Relaxed crystal structures

InC (P-3m1), relaxed in r2SCAN+rVV10:
{"group": "P-3m1", "cell": {"a": 4.23, "c": 18.038}, "sites": [["In", "2d", "1/3", "2/3", 0.1947], ["In", "2d", "1/3", "2/3", 0.3593], ["In", "2d", "1/3", "2/3", 0.5451], ["C", "6g", 0.3333, 0, 0]]}

InC (Pma2), relaxed in r2SCAN+rVV10:
{"group": "Pma2", "cell": {"a": 4.897, "b": 66.996, "c": 4.261}, "sites": [["C", "2c", 0.25, 0, 0.1669], ["C", "2c", 0.25, 0, 0.5], ["C", "2a", 0, 0, 0.6669], ["C", "2a", 0, 0, 1], ["C", "2c", 0.25, 0.0498, 0.4996], ["C", "2c", 0.25, 0.0498, 0.8327], ["C", "2c", 0.25, 0.9502, 0.4996], ["C", "2c", 0.25, 0.9502, 0.8327], ["C", "4d", 0, 0.0498, 0.9996], ["C", "4d", 0, 0.0498, 0.3327], ["C", "2c", 0.25, 0.0996, 0.1668], ["C", "2c", 0.25, 0.0996, 0.5], ["C", "2c", 0.25, 0.9004, 0.167], ["C", "2c", 0.25, 0.9004, 0.5002], ["C", "4d", -0.0001, 0.0996, 0.667], ["C", "4d", 0.0001, 0.0996, 1.0001], ["In", "2c", 0.25, 0.1529, 0.6067], ["In", "2c", 0.25, 0.1895, 0.1074], ["In", "2c", 0.25, 0.2255, 0.6076], ["In", "2c", 0.25, 0.2623, 0.1078], ["In", "2c", 0.25, 0.2987, 0.6078], ["In", "2c", 0.25, 0.3356, 0.1078], ["In", "2c", 0.25, 0.3722, 0.6078], ["In", "2c", 0.25, 0.4087, 0.1078], ["In", "2c", 0.25, 0.4453, 0.6078], ["In", "2c", 0.25, 0.4817, 0.1079], ["In", "2c", 0.25, 0.5184, 0.6078], ["In", "2c", 0.25, 0.5548, 0.1078], ["In", "2c", 0.25, 0.5914, 0.6078], ["In", "2c", 0.25, 0.6279, 0.1078], ["In", "2c", 0.25, 0.6645, 0.6078], ["In", "2c", 0.25, 0.7013, 0.1078], ["In", "2c", 0.25, 0.7378, 0.6078], ["In", "2c", 0.25, 0.7745, 0.1078], ["In", "2c", 0.25, 0.8105, 0.6074], ["In", "2c", 0.25, 0.8471, 0.1074]]}

InC (P-3), relaxed in r2SCAN+rVV10:
{"group": "P-3", "cell": {"a": 6.507, "c": 26.914}, "sites": [["C", "2c", 0, 0, 0.0621], ["C", "6g", 0.1429, 0.4286, 0.062], ["C", "6g", 0.8572, 0.5714, 0.062], ["C", "2d", "1/3", "2/3", 0.062], ["C", "6g", 0.4762, 0.0952, 0.0621], ["C", "6g", 0.1906, 0.2382, 0.0621], ["In", "1b", 0, 0, 0.5], ["In", "3f", 0.5, 0, 0.5], ["In", "2d", "1/3", "2/3", 0.3967], ["In", "6g", 0.8332, 0.6667, 0.3967], ["In", "2d", "1/3", "2/3", 0.7033], ["In", "6g", 0.833, 0.6667, 0.7033], ["In", "2c", 0, 0, 0.1951], ["In", "6g", 0.4991, 0, 0.1951]]}

InC (Immm), relaxed in r2SCAN+rVV10:
{"group": "Immm", "cell": {"a": 3.264, "b": 4.39, "c": 10.417}, "sites": [["In", "4j", 0.5, 0, 0.3404], ["C", "4g", 0, 0.1428, 0]]}

InC (P-3m1), relaxed in r2SCAN+rVV10:
{"group": "P-3m1", "cell": {"a": 4.907, "c": 69.538}, "sites": [["C", "2d", "1/3", "2/3", 0], ["C", "6i", 0.8333, 0.1667, 0], ["C", "2c", 0, 0, 0.0481], ["C", "6i", 0.5, 0.5, 0.0481], ["C", "2d", "1/3", "2/3", 0.0481], ["C", "6i", 0.8333, 0.1667, 0.0481], ["C", "2d", "1/3", "2/3", 0.0963], ["C", "6i", 0.8333, 0.1667, 0.0963], ["C", "2d", "1/3", "2/3", 0.9037], ["C", "6i", 0.8333, 0.1667, 0.9037], ["In", "2d", "1/3", "2/3", 0.4908], ["In", "2c", 0, 0, 0.4719], ["In", "2d", "1/3", "2/3", 0.5461], ["In", "2d", "1/3", "2/3", 0.4352], ["In", "2c", 0, 0, 0.4161], ["In", "2d", "1/3", "2/3", 0.6018], ["In", "2d", "1/3", "2/3", 0.3793], ["In", "2c", 0, 0, 0.3611], ["In", "2d", "1/3", "2/3", 0.6572], ["In", "2d", "1/3", "2/3", 0.3239], ["In", "2c", 0, 0, 0.3051], ["In", "2d", "1/3", "2/3", 0.7133], ["In", "2d", "1/3", "2/3", 0.2685], ["In", "2c", 0, 0, 0.2505], ["In", "2d", "1/3", "2/3", 0.7692], ["In", "2d", "1/3", "2/3", 0.2121], ["In", "2c", 0, 0, 0.1943], ["In", "2d", "1/3", "2/3", 0.8247], ["In", "2d", "1/3", "2/3", 0.155], ["In", "2c", 0, 0, 0.1439]]}

InC (F-43m), relaxed in r2SCAN+rVV10:
{"group": "F-43m", "cell": {"a": 5.117}, "sites": [["In", "4a", 0, 0, 0], ["C", "4c", 0.25, 0.25, 0.25]]}

InC (Pc), relaxed in r2SCAN+rVV10:
{"group": "Pa", "cell": {"a": 4.897, "b": 67.09, "c": 4.26, "beta": 90}, "sites": [["C", "2a", 0.25, 0, 0.1667], ["C", "2a", 0.25, 0, 0.4998], ["C", "2a", 0, 0, 0.6667], ["C", "2a", 0, 0, -0.0002], ["C", "2a", 0.2495, 0.0497, 0.4998], ["C", "2a", 0.2494, 0.0497, 0.833], ["C", "2a", 0.7495, 0.0497, 0.4998], ["C", "2a", 0.7495, 0.0497, 0.833], ["C", "2a", -0.0005, 0.0497, -0.0002], ["C", "2a", -0.0006, 0.0497, 0.333], ["C", "2a", 0.4995, 0.0497, -0.0002], ["C", "2a", 0.4995, 0.0497, 0.333], ["C", "2a", 0.2492, 0.0995, 0.1682], ["C", "2a", 0.2492, 0.0995, 0.5014], ["C", "2a", 0.7492, 0.0995, 0.1684], ["C", "2a", 0.7492, 0.0995, 0.5016], ["C", "2a", -0.0008, 0.0995, 0.6683], ["C", "2a", -0.0007, 0.0995, 0.0015], ["C", "2a", 0.4993, 0.0995, 0.6683], ["C", "2a", 0.4992, 0.0995, 0.0014], ["In", "2a", 0.2092, 0.1526, 0.5753], ["In", "2a", 0.2346, 0.1892, 0.0754], ["In", "2a", 0.291, 0.2253, 0.5752], ["In", "2a", 0.3317, 0.2621, 0.0751], ["In", "2a", 0.2879, 0.2986, 0.5751], ["In", "2a", 0.3436, 0.3356, 0.0749], ["In", "2a", 0.3059, 0.3723, 0.5748], ["In", "2a", 0.3114, 0.4087, 0.0748], ["In", "2a", 0.347, 0.4453, 0.5747], ["In", "2a", 0.3201, 0.4817, 0.0747], ["In", "2a", 0.3201, 0.5183, 0.5747], ["In", "2a", 0.347, 0.5547, 0.0747], ["In", "2a", 0.3114, 0.5913, 0.5748], ["In", "2a", 0.3059, 0.6278, 0.0748], ["In", "2a", 0.3436, 0.6644, 0.5749], ["In", "2a", 0.2879, 0.7014, 0.0751], ["In", "2a", 0.3317, 0.7379, 0.5751], ["In", "2a", 0.291, 0.7747, 0.0753], ["In", "2a", 0.2346, 0.8108, 0.5754], ["In", "2a", 0.2092, 0.8474, 0.0758]]}

InC (Pcc2), relaxed in r2SCAN+rVV10:
{"group": "Pcc2", "cell": {"a": 4.897, "b": 53.761, "c": 4.262}, "sites": [["In", "4e", 0.25, 0.1596, 0], ["In", "4e", 0.25, 0.2052, 0.4999], ["In", "4e", 0.25, 0.2499, -0.0003], ["In", "4e", 0.25, 0.2956, 0.4996], ["In", "4e", 0.25, 0.3408, -0.0004], ["In", "4e", 0.25, 0.3865, 0.4997], ["In", "4e", 0.25, 0.4321, -0.0003], ["In", "4e", 0.25, 0.4772, 0.4997], ["C", "4e", 0.125, 0.0313, 0.2481], ["C", "4e", 0.125, 0.0313, 0.915], ["C", "4e", -0.1249, 0.0934, 0.4238], ["C", "4e", 0.125, 0.0934, 0.5906], ["C", "4e", 0.375, 0.0313, 0.415], ["C", "4e", 0.375, 0.0313, 0.7481], ["C", "4e", 0.375, 0.0934, 0.0908], ["C", "4e", 0.625, 0.0934, 0.9239]]}
